Relaxed crystal structures

CaMg14MnO16 (P4/mmm), relaxed in r2SCAN+U:
{"group": "P4/mmm", "cell": {"a": 8.527, "c": 4.287}, "sites": [["Ca", "1a", 0, 0, 0], ["Mg", "2f", 0, 0.5, 0], ["Mg", "4j", 0.2523, 0.2523, 0], ["Mg", "4m", 0.2558, 0, 0.5], ["Mg", "4o", 0.2485, 0.5, 0.5], ["Mn", "1c", 0.5, 0.5, 0], ["O", "1b", 0, 0, 0.5], ["O", "1d", 0.5, 0.5, 0.5], ["O", "2e", 0, 0.5, 0.5], ["O", "4k", 0.2504, 0.2504, 0.5], ["O", "4l", 0.2629, 0, 0], ["O", "4n", 0.245, 0.5, 0]]}

Mg6MnO8 (Fm-3m), relaxed in r2SCAN+U:
{"group": "Fm-3m", "cell": {"a": 8.368}, "sites": [["Mg", "24d", 0, 0.25, 0.25], ["Mn", "4a", 0, 0, 0], ["O", "8c", 0.25, 0.25, 0.25], ["O", "24e", 0.2287, 0, 0]]}
